Relaxed structures: Ca2AsCl

In Ca2AsCl, a fraction x of the Cl atoms was replaced by Br. Every composition used one cell of 12 atoms with 3 of these sites, and the atoms and the lattice relaxed.

Ca2AsCl (P3m1), relaxed in MS2 (VASP):
{"group": "P3m1", "cell": {"a": 4.374, "c": 7.289}, "sites": [["As", "1c", "2/3", "1/3", 0.5453], ["Ca", "1a", 0, 0, 0.3627], ["Ca", "1b", "1/3", "2/3", 0.7605], ["Cl", "1a", 0, 0, 0.983]]}

Ca2AsCl (P3m1), relaxed in PBE (SIESTA):
{"group": "P3m1", "cell": {"a": 4.362, "c": 7.295}, "sites": [["As", "1c", "2/3", "1/3", 0.5449], ["Ca", "1a", 0, 0, 0.3617], ["Ca", "1b", "1/3", "2/3", 0.7612], ["Cl", "1a", 0, 0, 0.9836]]}

Ca6As3BrCl2 (P31m), relaxed in MS2 (VASP):
{"group": "P31m", "cell": {"a": 7.59, "c": 7.401}, "sites": [["As", "3c", 0, 0.6657, 0.5452], ["Br", "1a", 0, 0, 0.9862], ["Ca", "1a", 0, 0, 0.3738], ["Ca", "2b", "1/3", "2/3", 0.361], ["Ca", "3c", 0, 0.3393, 0.7566], ["Cl", "2b", "1/3", "2/3", 0.9834]]}

Ca6As3BrCl2 (P31m), relaxed in PBE (SIESTA):
{"group": "P31m", "cell": {"a": 7.576, "c": 7.397}, "sites": [["As", "3c", 0, 0.3349, 0.4553], ["Br", "1a", 0, 0, 0.0121], ["Ca", "1a", 0, 0, 0.625], ["Ca", "2b", "1/3", "2/3", 0.6406], ["Ca", "3c", 0, 0.6603, 0.2425], ["Cl", "2b", "1/3", "2/3", 0.017]]}

Ca6As3Br2Cl (P31m), relaxed in PBE (SIESTA):
{"group": "P31m", "cell": {"a": 7.595, "c": 7.502}, "sites": [["As", "3c", 0, 0.3317, 0.4555], ["Br", "2b", "1/3", "2/3", 0.0126], ["Ca", "1a", 0, 0, 0.643], ["Ca", "2b", "1/3", "2/3", 0.6274], ["Ca", "3c", 0, 0.6732, 0.2462], ["Cl", "1a", 0, 0, 0.018]]}

Ca2AsBr (P3m1), relaxed in PBEsol (VASP):
{"group": "P3m1", "cell": {"a": 4.344, "c": 7.537}, "sites": [["As", "1c", "2/3", "1/3", 0.4542], ["Br", "1a", 0, 0, 0.0145], ["Ca", "1a", 0, 0, 0.6305], ["Ca", "1b", "1/3", "2/3", 0.2494]]}

Ca2AsBr (P3m1), relaxed in MS2 (VASP):
{"group": "P3m1", "cell": {"a": 4.404, "c": 7.604}, "sites": [["As", "1b", "1/3", "2/3", 0.455], ["Br", "1a", 0, 0, 0.0139], ["Ca", "1a", 0, 0, 0.629], ["Ca", "1c", "2/3", "1/3", 0.2507]]}

Ca2AsBr (P3m1), relaxed in PBE (SIESTA):
{"group": "P3m1", "cell": {"a": 4.394, "c": 7.609}, "sites": [["As", "1c", "2/3", "1/3", 0.5445], ["Br", "1a", 0, 0, 0.9868], ["Ca", "1a", 0, 0, 0.3701], ["Ca", "1b", "1/3", "2/3", 0.75]]}
